Relaxed structures from a DFT study of a vacancy of Si in HfSiO4 (I41/amd)

They can include metastable forms and reference structures, such as a clean host or a free molecule. Learned potentials proposed many of the starting structures, and made any amorphous part.

A periodic cell (Hf30O120Si29, net moment 2 μB), relaxed in HSE06:
179
Lattice="9.8718 3.2906 8.9562 3.2906 -9.8718 -8.9562 -3.2906 9.8718 -8.9562" pbc="T T T"
O -0.027 0.434 -16.759
Si -0.012 1.639 -15.676
O 1.194 -1.649 -15.269
O 1.203 1.639 -14.601
Hf 3.277 1.618 -14.192
O 3.313 -0.428 -13.763
O 0.008 3.715 -13.106
Si 3.319 -1.645 -12.696
Hf -0.003 1.635 -12.689
O 2.082 1.647 -12.283
O 4.51 1.666 -12.274
O 2.055 -4.922 -12.244
O 2.092 -1.661 -11.618
O 4.513 -1.584 -11.598
Si 3.284 -4.935 -11.191
Si 3.289 1.654 -11.201
Hf -0.002 4.93 -11.201
O 0.006 0.431 -10.782
O 0.002 2.851 -10.781
O 6.585 2.853 -10.786
O 3.284 -6.145 -10.108
O 3.319 -3.726 -10.109
O 3.272 0.442 -10.128
O 3.291 2.864 -10.119
Si 6.582 1.558 -9.782
Hf 3.301 -8.232 -9.703
Hf 3.294 -1.633 -9.713
Si 0.004 1.641 -9.704
Hf 3.292 4.945 -9.694
O 5.363 -1.676 -9.26
O 1.214 -1.65 -9.285
O -1.213 4.922 -9.298
O 5.376 4.934 -9.279
O 1.208 4.953 -9.296
O 5.373 1.569 -8.695
O 7.782 1.564 -8.684
O -1.272 8.231 -8.666
O 5.385 -5.026 -8.578
O 1.217 1.644 -8.629
Hf 3.329 -4.942 -8.229
Si 6.586 -1.677 -8.199
Hf 3.297 1.657 -8.223
Si -0.004 4.933 -8.217
Si 6.585 4.933 -8.2
O 3.284 -7.015 -7.791
O 3.289 -2.869 -7.795
O 3.289 -0.433 -7.809
O 3.292 3.746 -7.788
O 3.336 6.165 -7.807
O 6.593 -2.888 -7.123
O 6.583 -0.46 -7.129
O 0.007 3.721 -7.142
O 6.579 3.709 -7.145
O -0.021 6.139 -7.147
O 6.596 6.149 -7.123
Hf 6.607 -4.961 -6.686
Si 3.299 -1.645 -6.736
Hf 6.581 1.622 -6.75
Hf 0.019 1.66 -6.718
Si 3.292 4.972 -6.709
Hf 0.099 8.217 -6.746
O 2.034 8.232 -6.547
O 2.137 -4.948 -6.318
O 4.536 -4.949 -6.293
O 8.641 1.639 -6.308
O 2.088 1.655 -6.317
O 4.51 1.659 -6.339
O 4.464 8.352 -5.976
O 4.507 -1.653 -5.659
O 2.083 -1.644 -5.658
O 8.663 -1.641 -5.634
O 8.652 4.937 -5.637
O 2.076 4.966 -5.644
O 4.509 4.985 -5.638
Si 3.34 -4.946 -5.217
Hf 6.583 -1.653 -5.224
Si 9.87 1.646 -5.237
Si 3.305 1.673 -5.241
Hf 6.568 4.92 -5.21
Hf 0.01 4.958 -5.226
O 3.949 8.965 -5.101
O 6.608 -6.16 -4.8
O 6.591 -3.732 -4.793
O -0.007 0.447 -4.807
O 6.577 0.431 -4.822
O -0.002 2.87 -4.812
O 6.581 2.852 -4.819
O 0.018 7.011 -4.804
O 6.576 7.035 -4.834
O 3.298 -3.728 -4.166
O 3.304 0.436 -4.191
O 3.302 2.865 -4.158
O 9.864 2.856 -4.151
O 9.884 -3.681 -4.114
O 9.86 0.443 -4.137
O 3.261 7.017 -3.899
Hf 3.279 -1.637 -3.767
Si 6.591 -4.946 -3.721
Hf 9.859 -1.612 -3.707
Si 6.585 1.641 -3.742
Si -0.005 1.664 -3.732
Hf 3.282 5.059 -3.714
Si 6.583 8.23 -3.731
O 1.184 -1.636 -3.347
O 5.348 -1.645 -3.33
O 7.775 -1.638 -3.321
O 1.199 4.924 -3.308
O 5.378 4.939 -3.308
O 7.793 4.941 -3.309
O 5.37 -4.952 -2.659
O 5.376 1.64 -2.662
O 7.795 1.649 -2.659
O 1.203 1.652 -2.656
O 7.792 8.195 -2.66
O 5.361 8.283 -2.672
O 7.804 -4.943 -2.644
Hf 3.293 1.652 -2.283
Hf 9.873 -4.885 -2.192
Si 6.557 -1.643 -2.25
Hf 9.876 1.648 -2.24
Si 6.582 4.935 -2.229
Hf 3.284 8.034 -2.208
O 3.291 10.279 -2.017
O 3.198 -2.865 -1.887
O 3.204 -0.43 -1.894
O 9.806 -2.834 -1.765
O 9.807 -0.424 -1.772
O 3.304 3.673 -1.803
O 3.304 6.078 -1.667
O 6.555 -2.868 -1.193
O 6.558 -0.425 -1.184
O 6.591 3.722 -1.15
O 6.585 10.3 -1.184
O 6.566 6.146 -1.149
Si 3.174 -1.645 -0.829
Hf 6.585 1.639 -0.754
Si 9.793 -1.626 -0.676
Si 3.313 4.822 -0.682
Hf 6.58 8.232 -0.743
O 11.082 -4.921 -0.328
O 2.077 1.645 -0.328
O 4.511 1.614 -0.334
O 8.661 1.666 -0.327
O 4.513 8.198 -0.311
O 4.429 -1.652 0.157
O 11.076 -1.633 0.338
O 8.668 4.927 0.334
O 4.525 4.85 0.387
O 8.634 -1.643 0.482
Hf 6.376 -1.649 0.726
Si 3.296 1.63 0.738
Si 9.873 1.649 0.747
Hf 6.597 4.934 0.76
Hf 6.577 11.509 0.753
O 6.638 0.424 1.164
O 6.571 2.853 1.194
O 6.594 7.008 1.176
O 6.579 9.428 1.154
O 3.281 0.428 1.816
O 9.871 0.434 1.832
O 3.322 2.829 1.84
O 9.872 2.857 1.831
Hf 10.033 -1.647 2.237
Si 6.586 1.623 2.242
Si 6.588 8.228 2.247
O 5.389 4.965 2.686
O 7.81 4.959 2.67
O 7.786 1.643 3.347
O 7.794 8.236 3.329
O 5.403 1.584 3.364
Hf 9.891 1.668 3.729
Si 6.603 5.01 3.741
O 9.918 -0.435 4.13
O 6.593 3.794 4.828
Hf 6.575 1.832 5.22
O 8.642 1.644 5.622
O 8.651 4.956 6.302
Si 9.856 1.645 6.706
O 9.844 2.861 7.775

A periodic cell (Hf30O120Si29, charge +2, net moment 4 μB), relaxed in HSE06:
179
Lattice="9.8718 3.2906 8.9562 3.2906 -9.8718 -8.9562 -3.2906 9.8718 -8.9562" pbc="T T T"
O -0.046 0.456 -16.801
Si -0.034 1.648 -15.696
O 1.203 -1.624 -15.272
O 1.182 1.647 -14.625
Hf 3.297 1.632 -14.193
O 3.313 -0.442 -13.78
O -0.034 3.712 -13.114
Si 3.291 -1.647 -12.692
Hf 0.038 1.643 -12.676
O 2.066 -4.945 -12.269
O 2.089 1.616 -12.303
O 4.51 1.638 -12.278
O 4.504 -1.659 -11.617
O 2.083 -1.631 -11.611
Si 3.286 -4.94 -11.199
Si 3.291 1.63 -11.212
Hf -0.048 4.938 -11.218
O 0.036 0.444 -10.773
O 6.618 0.442 -10.789
O 0.025 2.867 -10.781
O 6.566 2.881 -10.785
O 3.238 2.854 -10.156
O 3.292 -6.161 -10.127
O 3.271 -3.737 -10.113
O 3.299 0.434 -10.12
Hf 3.294 -1.641 -9.708
Si 0.022 1.659 -9.695
Si 6.59 1.657 -9.715
Hf 3.134 4.927 -9.723
O 5.363 -1.663 -9.293
O 1.223 -1.636 -9.284
O -1.225 4.935 -9.286
O 1.195 4.933 -9.246
O 5.877 4.93 -9.164
O 5.368 -4.96 -8.628
O 5.386 1.586 -8.638
O 1.232 1.688 -8.613
O 7.778 1.728 -8.603
O -1.206 8.234 -8.631
Hf 3.294 -4.924 -8.217
Si 6.57 -1.681 -8.216
Hf 3.319 1.66 -8.229
Si -0.04 4.934 -8.186
O 3.735 3.767 -7.982
O 3.736 6.091 -7.981
O 3.244 -7.032 -7.847
O 3.274 -2.856 -7.795
O 3.296 -0.423 -7.798
Si 4.674 4.929 -7.252
O 6.563 -2.882 -7.13
O 6.579 -0.466 -7.138
O -0.023 3.731 -7.107
O -0.031 6.143 -7.119
O 6.089 3.758 -6.962
O 6.091 6.105 -6.962
Hf 6.58 -4.952 -6.717
Si 3.282 -1.636 -6.723
Hf 6.583 1.547 -6.722
Hf 0.013 1.661 -6.704
Hf 0.008 8.215 -6.717
O 2.064 -4.956 -6.317
O 4.491 -4.959 -6.307
O 4.523 1.627 -6.309
O 2.104 1.73 -6.315
O 8.654 1.667 -6.308
O 2.104 8.13 -6.33
O 4.517 8.229 -6.302
O 8.602 4.936 -5.694
O 4.494 -1.655 -5.647
O 2.073 -1.631 -5.641
O 8.623 -1.649 -5.635
O 4.562 4.93 -5.613
O 1.98 4.918 -5.383
Si 3.275 -4.946 -5.234
Hf 6.56 -1.679 -5.216
Si 3.309 1.667 -5.232
Si 9.87 1.657 -5.228
Hf -0.092 4.938 -5.218
Si 3.297 8.189 -5.231
Hf 6.643 4.933 -5.059
O 6.595 -6.164 -4.793
O 6.592 -3.745 -4.79
O -0.006 0.45 -4.778
O 6.598 0.414 -4.821
O 6.633 2.838 -4.806
O -0.06 2.859 -4.772
O -0.038 7.014 -4.809
O 6.612 7.03 -4.806
O 3.264 -3.732 -4.16
O 9.868 -3.736 -4.165
O 3.286 0.441 -4.165
O 9.87 0.442 -4.153
O 9.865 2.869 -4.151
O 3.269 9.418 -4.166
O 3.368 2.854 -4.134
O 3.343 7.003 -4.132
Si 6.572 -4.955 -3.715
Hf 3.282 -1.643 -3.743
Hf 9.846 -1.626 -3.735
Si 6.618 1.619 -3.734
Si -0.011 1.655 -3.694
Hf 3.319 4.931 -3.726
Si 6.57 8.248 -3.732
O 7.783 -1.657 -3.308
O 1.209 -1.643 -3.311
O 5.358 -1.635 -3.334
O 1.227 4.938 -3.305
O 5.411 4.93 -3.277
O 7.83 4.934 -3.263
O 5.323 -4.949 -2.677
O 5.407 1.624 -2.66
O 7.82 1.623 -2.65
O 1.24 1.66 -2.652
O 5.366 8.236 -2.652
O 7.776 8.243 -2.651
O 7.757 -4.947 -2.577
Hf 9.863 -4.943 -2.362
Hf 3.354 1.64 -2.268
Si 6.558 -1.647 -2.247
Hf 9.89 1.649 -2.232
Si 6.61 4.931 -2.185
Hf 3.288 8.215 -2.243
O 3.289 -2.866 -1.829
O 9.849 -2.889 -1.828
O 9.903 -0.45 -1.828
O 3.306 -0.437 -1.828
O 3.306 3.71 -1.822
O 3.299 6.136 -1.818
O 6.517 -2.872 -1.192
O 6.584 -0.45 -1.156
O 6.606 3.711 -1.135
O 6.596 6.151 -1.136
O 6.563 10.322 -1.149
Si 3.3 -1.653 -0.752
Si 9.874 -1.666 -0.756
Hf 0.176 1.648 -0.747
Hf 6.613 1.626 -0.736
Si 3.297 4.922 -0.745
Hf 6.562 8.231 -0.739
O 2.136 1.639 -0.336
O 4.54 1.638 -0.337
O 8.68 1.656 -0.328
O 4.493 8.212 -0.33
O 10.469 -4.938 -0.169
O 4.51 -1.685 0.33
O 8.672 -1.594 0.324
O 4.505 4.922 0.336
O 8.679 4.944 0.335
O 11.065 -1.733 0.352
Hf 6.602 -1.677 0.731
Si 9.887 1.679 0.748
Hf 6.591 11.515 0.744
Si 3.352 1.636 0.752
Hf 6.59 4.926 0.754
O 6.601 0.409 1.164
O 6.596 2.84 1.168
O 6.56 7.015 1.166
O 6.546 9.442 1.163
O 3.316 0.421 1.815
O 9.886 0.463 1.826
O 3.304 2.844 1.825
O 9.888 2.881 1.835
Hf 9.864 -1.551 2.235
Si 6.593 1.625 2.238
Si 6.532 8.226 2.235
O 5.366 4.926 2.644
O 7.798 4.934 2.64
O 5.376 1.63 3.312
O 7.8 1.634 3.322
O 7.735 8.232 3.321
Hf 9.874 1.676 3.748
Si 6.583 4.931 3.699
O 9.864 -0.416 4.141
O 6.587 3.726 4.79
Hf 6.583 1.613 5.211
O 8.657 1.664 5.645
O 8.681 4.93 6.41
Si 9.869 1.655 6.721
O 9.881 2.876 7.793

A periodic cell (Hf30O120Si29, charge -4), relaxed in HSE06:
179
Lattice="9.8718 3.2906 8.9562 3.2906 -9.8718 -8.9562 -3.2906 9.8718 -8.9562" pbc="T T T"
O -0.001 0.43 -16.77
Si 0.008 1.617 -15.68
O 1.243 -1.639 -15.218
O 1.218 1.625 -14.59
Hf 3.315 1.639 -14.165
O 3.306 -0.424 -13.743
O 0.01 3.718 -13.116
Si 3.298 -1.657 -12.693
Hf 0.009 1.636 -12.678
O 2.064 -4.91 -12.258
O 2.089 1.647 -12.266
O 4.519 1.649 -12.284
O 2.084 -1.653 -11.611
O 4.508 -1.654 -11.608
Si 3.291 -4.957 -11.213
Si 3.319 1.643 -11.203
Hf -0.01 4.934 -11.197
O 0 0.439 -10.784
O 6.613 0.435 -10.792
O 0.011 2.851 -10.783
O 6.513 2.859 -10.765
O 3.294 -6.164 -10.136
O 3.292 -3.741 -10.126
O 3.314 0.421 -10.137
O 3.311 2.856 -10.128
Hf 3.292 -8.262 -9.692
Hf 3.287 -1.655 -9.715
Si 0.006 1.646 -9.673
Si 6.561 1.642 -9.71
Hf 3.313 4.931 -9.722
O 1.207 -1.632 -9.29
O 5.363 -1.64 -9.286
O -1.19 4.934 -9.306
O 5.363 4.947 -9.267
O 1.231 4.96 -9.31
O 1.261 1.636 -8.675
O 5.37 -4.942 -8.625
O 5.349 1.617 -8.633
O 7.754 1.668 -8.622
O -1.178 8.246 -8.624
Hf 3.293 -4.96 -8.223
Si 6.572 -1.645 -8.205
Hf 3.264 1.637 -8.208
Si 0.017 4.936 -8.229
Si 6.566 4.96 -8.191
O 3.311 -2.875 -7.823
O 3.301 -0.452 -7.808
O 3.294 3.727 -7.801
O 3.306 6.151 -7.794
O 3.298 -6.995 -7.747
O 0.019 3.712 -7.196
O 0.005 6.152 -7.163
O 6.566 -2.86 -7.134
O 6.578 -0.436 -7.127
O 6.571 3.742 -7.12
O 6.561 6.165 -7.105
Hf 6.59 -4.935 -6.712
Si 3.306 -1.67 -6.737
Hf 6.608 1.653 -6.719
Si 3.3 4.936 -6.723
Hf -0.037 8.206 -6.705
Hf 0 1.695 -6.369
O 2.077 -4.929 -6.302
O 4.504 -4.919 -6.296
O 2.118 1.622 -6.305
O 4.522 1.674 -6.294
O 8.611 1.655 -6.253
O 2.082 8.239 -6.303
O 4.502 8.232 -6.303
O 2.087 -1.712 -5.69
O 4.509 -1.657 -5.661
O 8.641 -1.669 -5.618
O 2.098 4.949 -5.646
O 4.509 4.931 -5.641
O 8.665 4.922 -5.637
Si 9.866 1.644 -5.255
Hf -0.004 4.842 -5.25
Si 3.288 -4.931 -5.224
Hf 6.558 -1.641 -5.206
Si 3.311 1.649 -5.217
Hf 6.585 4.945 -5.212
Si 3.289 8.236 -5.224
O 0.001 2.955 -4.869
O 6.581 -6.144 -4.804
O 6.586 -3.725 -4.805
O 6.561 0.434 -4.8
O 6.558 2.869 -4.79
O 0.018 7.02 -4.813
O 6.58 7.032 -4.802
O 0.001 0.377 -4.741
O 3.359 0.431 -4.162
O 3.29 7.018 -4.152
O 3.264 -3.724 -4.147
O 9.907 -3.727 -4.129
O 9.861 0.439 -4.144
O 3.259 2.855 -4.136
O 9.872 2.852 -4.144
O 3.316 9.443 -4.145
Si 6.6 -4.935 -3.723
Hf 3.17 -1.617 -3.732
Hf 9.882 -1.643 -3.731
Si 6.553 1.647 -3.725
Hf 3.273 4.93 -3.735
Si 6.581 8.248 -3.715
O 1.206 -1.264 -3.418
O 5.359 -1.652 -3.326
O 7.791 -1.646 -3.305
O 5.364 4.945 -3.319
O 7.788 4.944 -3.317
O 1.225 4.956 -3.308
Si 0 0 -2.986
O 5.372 -4.935 -2.666
O 7.782 1.644 -2.662
O 5.356 8.207 -2.664
O 7.808 8.2 -2.67
O 7.804 -4.93 -2.646
O 1.206 1.263 -2.554
O 5.353 1.641 -2.643
Hf 9.993 -4.964 -2.239
Si 6.562 -1.646 -2.248
Hf 3.172 1.612 -2.236
Hf 9.863 1.655 -2.25
Si 6.574 4.948 -2.234
Hf 3.308 8.233 -2.237
O 3.256 -2.854 -1.843
O 9.899 -2.857 -1.825
O 3.357 -0.436 -1.81
O 9.862 -0.428 -1.812
O 3.265 3.719 -1.826
O 3.292 6.144 -1.82
O 6.576 -2.857 -1.167
O 6.582 -0.438 -1.167
O 6.566 3.714 -1.184
O 6.563 6.142 -1.158
O 6.58 10.208 -1.102
Si 3.303 -1.654 -0.756
Hf 6.557 1.652 -0.763
Si 9.875 -1.65 -0.747
Si 3.292 4.927 -0.748
Hf 6.585 8.32 -0.721
O 11.076 -4.869 -0.282
O 4.505 1.645 -0.315
O 2.088 1.7 -0.281
O 8.654 1.665 -0.337
O 4.483 8.214 -0.326
O 4.521 -1.676 0.316
O 8.659 -1.662 0.325
O 11.085 -1.653 0.331
O 4.499 4.923 0.332
O 8.628 4.93 0.29
Hf 6.581 11.468 0.398
Hf 6.573 -1.646 0.74
Hf 6.618 4.957 0.733
Si 3.307 1.652 0.768
Si 9.864 1.674 0.752
O 6.563 0.428 1.137
O 6.563 2.857 1.149
O 6.577 7.01 1.191
O 6.563 9.451 1.225
O 3.309 0.433 1.836
O 9.865 0.414 1.776
O 3.309 2.862 1.847
O 9.873 2.861 1.843
Si 6.565 1.639 2.217
Hf 9.87 -1.622 2.252
Si 6.564 8.227 2.258
O 7.759 4.916 2.653
O 5.351 4.966 2.669
O 5.366 1.645 3.299
O 7.784 1.59 3.266
O 7.771 8.229 3.334
Hf 9.87 1.681 3.721
Si 6.569 4.944 3.741
O 9.869 -0.417 4.164
O 6.515 3.726 4.795
Hf 6.7 1.679 5.221
O 8.666 2.028 5.539
O 8.666 4.555 6.402
O 9.87 2.914 7.726

A periodic cell (Hf30O120Si29, charge -3, net moment 1 μB), relaxed in HSE06:
179
Lattice="9.8718 3.2906 8.9562 3.2906 -9.8718 -8.9562 -3.2906 9.8718 -8.9562" pbc="T T T"
O -0.009 0.438 -16.748
Si 0.002 1.645 -15.669
O 1.192 -1.644 -15.264
O 1.213 1.65 -14.594
Hf 3.311 1.633 -14.185
O 3.269 -0.42 -13.765
O 0.018 3.717 -13.105
Si 3.282 -1.643 -12.71
Hf 0.004 1.637 -12.69
O 2.058 -4.938 -12.252
O 2.066 1.651 -12.262
O 4.483 1.659 -12.27
O 2.063 -1.647 -11.63
O 4.464 -1.642 -11.609
Si 3.281 -4.936 -11.191
Si 3.284 1.654 -11.191
Hf -0.005 4.937 -11.195
O 0.003 0.431 -10.776
O -0.004 2.853 -10.779
O 6.576 0.436 -10.724
O 6.586 2.881 -10.728
O 3.292 -6.148 -10.111
O 3.285 -3.73 -10.108
O 3.281 0.445 -10.112
O 3.285 2.864 -10.113
Hf 3.291 -8.23 -9.703
Hf 3.335 -1.64 -9.713
Si 0 1.643 -9.702
Si 6.584 1.646 -9.683
Hf 3.29 4.957 -9.688
O 1.224 -1.641 -9.297
O -1.223 4.929 -9.299
O 1.197 4.932 -9.297
O 5.372 4.933 -9.276
O 5.314 -1.646 -9.216
O -1.257 8.237 -8.667
O 5.374 -4.944 -8.604
O 1.211 1.651 -8.627
O 5.368 1.658 -8.602
O 7.794 1.653 -8.596
Hf 3.306 -4.932 -8.212
Si 6.582 -1.647 -8.238
Hf 3.295 1.654 -8.206
Si -0.017 4.929 -8.218
Si 6.59 4.929 -8.208
O 3.295 -7.013 -7.788
O 3.268 -2.865 -7.782
O 3.264 -0.424 -7.783
O 3.282 3.716 -7.787
O 3.281 6.113 -7.816
O 6.587 -2.855 -7.126
O 6.582 -0.44 -7.125
O -0.014 3.713 -7.146
O 6.593 3.717 -7.132
O -0.023 6.133 -7.145
O 6.622 6.135 -7.132
Hf 6.599 -4.928 -6.714
Si 3.282 -1.643 -6.722
Hf 0.002 1.649 -6.715
Hf 6.581 1.633 -6.714
Si 3.286 4.938 -6.705
Hf 0.109 8.229 -6.747
O 2.003 8.227 -6.466
O 2.123 -4.948 -6.305
O 4.53 -4.938 -6.296
O 4.5 1.648 -6.298
O 8.645 1.637 -6.277
O 2.077 1.657 -6.302
O 4.5 -1.648 -5.651
O 2.061 4.907 -5.654
O 4.522 4.906 -5.665
O 2.078 -1.644 -5.635
O 8.662 -1.645 -5.635
O 8.664 4.93 -5.634
Si 3.323 -4.942 -5.222
Hf 6.58 -1.647 -5.232
Si 9.877 1.64 -5.222
Si 3.289 1.661 -5.221
Hf 6.565 4.934 -5.224
Hf 0.012 4.956 -5.226
O 6.581 -6.146 -4.809
O 6.588 -3.724 -4.8
O 0.01 0.44 -4.81
O 6.576 0.429 -4.8
O -0.011 2.862 -4.812
O 6.59 2.852 -4.807
O -0.023 7.006 -4.809
O 6.612 7.011 -4.822
O 3.311 -3.726 -4.16
O 3.29 0.427 -4.171
O 9.873 -3.712 -4.148
O 9.866 0.43 -4.137
O 3.29 2.848 -4.134
O 9.869 2.853 -4.142
O 3.335 6.918 -4.106
O 3.338 9.538 -4.106
Si 6.582 -4.94 -3.727
Hf 3.284 -1.638 -3.748
Hf 9.86 -1.65 -3.718
Si 6.586 1.644 -3.727
Si -0.002 1.653 -3.734
Hf 3.291 5.052 -3.706
Si 6.601 8.223 -3.747
O 1.209 -1.648 -3.319
O 5.359 -1.645 -3.318
O 7.78 -1.646 -3.312
O 1.188 4.928 -3.315
O 5.395 4.919 -3.317
O 7.808 4.932 -3.307
O 5.364 -4.945 -2.661
O 7.791 -4.939 -2.651
O 1.206 1.65 -2.657
O 5.371 1.648 -2.658
O 7.8 1.649 -2.655
O 7.823 8.219 -2.682
Hf 3.3 8.229 -2.626
O 5.426 8.222 -2.645
Hf 3.292 1.676 -2.26
Hf 9.869 -4.962 -2.244
Si 6.566 -1.646 -2.221
Hf 9.882 1.638 -2.232
Si 6.592 4.928 -2.234
O 3.237 -2.856 -1.864
O 3.236 -0.42 -1.87
O 9.851 -2.863 -1.81
O 9.853 -0.441 -1.804
O 3.291 3.705 -1.778
O 3.289 6.149 -1.77
O 6.561 -2.878 -1.183
O 6.569 -0.414 -1.183
O 6.59 3.717 -1.157
O 6.594 6.137 -1.153
O 6.579 10.307 -1.16
Si 3.223 -1.634 -0.798
Si 9.844 -1.656 -0.724
Hf 6.582 1.624 -0.733
Si 3.295 4.938 -0.733
Hf 6.54 8.225 -0.747
O 11.091 -4.932 -0.329
O 2.07 1.648 -0.332
O 4.496 1.644 -0.339
O 8.673 1.653 -0.325
O 4.55 8.222 -0.272
O 4.458 -1.639 0.209
O 11.089 -1.655 0.324
O 8.663 4.927 0.332
O 8.649 -1.65 0.366
O 4.509 4.927 0.353
Si 3.287 1.655 0.739
Si 9.892 1.651 0.744
Hf 6.583 4.93 0.754
Hf 6.588 11.51 0.771
Hf 6.451 -1.645 0.894
O 6.579 0.47 1.14
O 6.58 2.869 1.17
O 6.603 7.003 1.181
O 6.594 9.435 1.176
O 9.917 0.444 1.82
O 3.275 0.451 1.813
O 3.289 2.868 1.815
O 9.89 2.867 1.817
Hf 9.928 -1.648 2.233
Si 6.588 8.222 2.247
Si 6.582 1.646 2.251
O 7.893 -1.646 2.461
O 5.38 4.941 2.667
O 7.799 4.934 2.662
O 5.358 1.677 3.303
O 7.818 1.678 3.289
O 7.792 8.222 3.331
Hf 9.854 1.642 3.734
Si 6.591 4.93 3.747
O 9.901 -0.438 4.133
O 6.591 3.74 4.829
Hf 6.581 1.533 5.252
O 8.676 1.661 5.636
O 8.662 4.95 6.302
Si 9.871 1.646 6.721
O 9.862 2.864 7.791

A periodic cell (Hf30O120Si29, charge -2, net moment 2 μB), relaxed in HSE06:
179
Lattice="9.8718 3.2906 8.9562 3.2906 -9.8718 -8.9562 -3.2906 9.8718 -8.9562" pbc="T T T"
O -0.016 0.438 -16.755
Si -0.005 1.644 -15.673
O 1.197 -1.64 -15.27
O 1.208 1.65 -14.599
Hf 3.295 1.63 -14.187
O 3.286 -0.417 -13.751
O 0.011 3.719 -13.105
Si 3.296 -1.646 -12.701
Hf -0.001 1.64 -12.692
O 2.061 -4.933 -12.258
O 2.071 1.653 -12.272
O 4.492 1.691 -12.272
O 4.47 -1.656 -11.59
O 2.069 -1.649 -11.626
Si 3.281 -4.937 -11.193
Si 3.285 1.661 -11.197
Hf -0.006 4.936 -11.2
O 0.004 0.433 -10.781
O 6.59 0.423 -10.819
O -0.003 2.854 -10.781
O 6.585 2.865 -10.775
O 3.286 -6.15 -10.115
O 3.288 -3.733 -10.106
O 3.284 0.444 -10.126
O 3.283 2.866 -10.113
Hf 3.296 -8.23 -9.706
Hf 3.313 -1.642 -9.718
Si 0.002 1.644 -9.705
Si 6.588 1.619 -9.727
Hf 3.286 4.96 -9.691
O 5.349 -1.661 -9.268
O 1.219 -1.638 -9.294
O -1.22 4.93 -9.297
O 1.198 4.933 -9.301
O 5.375 4.933 -9.285
O -1.255 8.234 -8.669
O 5.37 -4.985 -8.592
O 1.214 1.645 -8.63
O 5.374 1.627 -8.647
O 7.793 1.629 -8.638
Hf 3.301 -4.936 -8.211
Si 6.582 -1.661 -8.231
Hf 3.297 1.654 -8.217
Si -0.011 4.933 -8.218
Si 6.589 4.927 -8.21
O 3.286 -7.015 -7.792
O 3.286 -2.863 -7.791
O 3.285 -0.429 -7.799
O 3.29 3.718 -7.784
O 3.275 6.119 -7.819
O 6.585 -2.867 -7.133
O 6.583 -0.448 -7.14
O -0.004 3.717 -7.145
O 6.585 3.709 -7.144
O -0.013 6.137 -7.144
O 6.622 6.134 -7.135
Hf 6.594 -4.942 -6.705
Si 3.291 -1.643 -6.727
Hf 6.584 1.631 -6.733
Hf 0.01 1.653 -6.718
Si 3.286 4.945 -6.708
Hf 0.117 8.228 -6.738
O 2.021 8.268 -6.448
O 2.118 -4.942 -6.305
O 4.526 -4.939 -6.293
O 2.083 1.649 -6.311
O 4.506 1.645 -6.318
O 8.646 1.641 -6.296
O 4.505 -1.649 -5.653
O 4.516 4.934 -5.658
O 2.081 -1.643 -5.646
O 8.66 -1.64 -5.639
O 2.069 4.929 -5.646
O 8.659 4.93 -5.636
Si 3.319 -4.941 -5.221
Hf 6.581 -1.647 -5.227
Si 9.877 1.648 -5.234
Si 3.297 1.659 -5.232
Hf 6.565 4.933 -5.224
Hf 0.011 4.957 -5.227
O 6.587 -6.146 -4.81
O 6.588 -3.723 -4.8
O 0.003 0.442 -4.815
O 6.579 0.43 -4.815
O -0.004 2.864 -4.814
O 6.586 2.852 -4.817
O -0.012 7.009 -4.809
O 6.601 7.013 -4.821
O 3.305 -3.725 -4.159
O 3.296 0.426 -4.179
O 9.876 -3.693 -4.139
O 9.864 0.44 -4.146
O 3.297 2.849 -4.148
O 9.868 2.858 -4.15
O 3.329 6.962 -4.008
O 3.29 9.538 -3.957
Si 6.585 -4.939 -3.727
Hf 3.288 -1.64 -3.75
Hf 9.861 -1.627 -3.721
Si 6.586 1.643 -3.737
Si -0.002 1.654 -3.738
Hf 3.29 5.058 -3.718
Si 6.581 8.221 -3.741
O 1.203 -1.646 -3.332
O 5.362 -1.644 -3.322
O 7.782 -1.639 -3.314
O 1.194 4.931 -3.312
O 5.387 4.922 -3.314
O 7.802 4.933 -3.31
O 5.366 -4.946 -2.662
O 7.799 -4.941 -2.655
O 1.205 1.645 -2.659
O 5.374 1.642 -2.664
O 7.799 1.649 -2.663
O 7.808 8.217 -2.677
O 5.408 8.223 -2.636
Hf 3.292 8.106 -2.384
Hf 3.294 1.661 -2.271
Hf 9.87 -4.92 -2.229
Si 6.568 -1.644 -2.223
Hf 9.878 1.647 -2.24
Si 6.588 4.927 -2.235
O 3.24 -2.859 -1.865
O 3.242 -0.428 -1.871
O 9.849 -2.848 -1.805
O 9.854 -0.43 -1.808
O 3.291 3.685 -1.792
O 3.286 6.108 -1.722
O 6.566 -2.878 -1.187
O 6.567 -0.415 -1.18
O 6.59 3.718 -1.157
O 6.587 6.137 -1.154
O 6.578 10.308 -1.175
Si 3.228 -1.64 -0.796
Hf 6.56 8.229 -0.756
Si 9.842 -1.638 -0.721
Hf 6.581 1.625 -0.743
Si 3.294 4.875 -0.708
O 11.086 -4.937 -0.339
O 2.071 1.643 -0.33
O 4.499 1.639 -0.339
O 8.669 1.656 -0.331
O 4.52 8.205 -0.318
O 4.459 -1.649 0.221
O 11.085 -1.645 0.327
O 8.666 4.931 0.33
O 8.645 -1.636 0.368
O 4.51 4.89 0.364
Si 3.289 1.645 0.739
Si 9.883 1.651 0.743
Hf 6.587 4.935 0.748
Hf 6.594 11.513 0.758
Hf 6.455 -1.641 0.886
O 6.584 0.475 1.138
O 6.585 2.877 1.18
O 6.59 7.011 1.171
O 6.578 9.435 1.16
O 3.278 0.445 1.819
O 9.906 0.446 1.824
O 3.298 2.854 1.824
O 9.875 2.865 1.82
Hf 9.928 -1.65 2.237
Si 6.581 1.649 2.243
Si 6.584 8.228 2.24
O 7.888 -1.647 2.462
O 5.379 4.961 2.668
O 7.803 4.957 2.659
O 5.374 1.667 3.324
O 7.795 1.659 3.317
O 7.791 8.231 3.321
Hf 9.868 1.644 3.729
Si 6.593 4.975 3.734
O 9.881 -0.435 4.14
O 6.592 3.771 4.813
Hf 6.576 1.708 5.223
O 8.664 1.68 5.63
O 8.657 4.95 6.295
Si 9.868 1.651 6.711
O 9.863 2.865 7.785
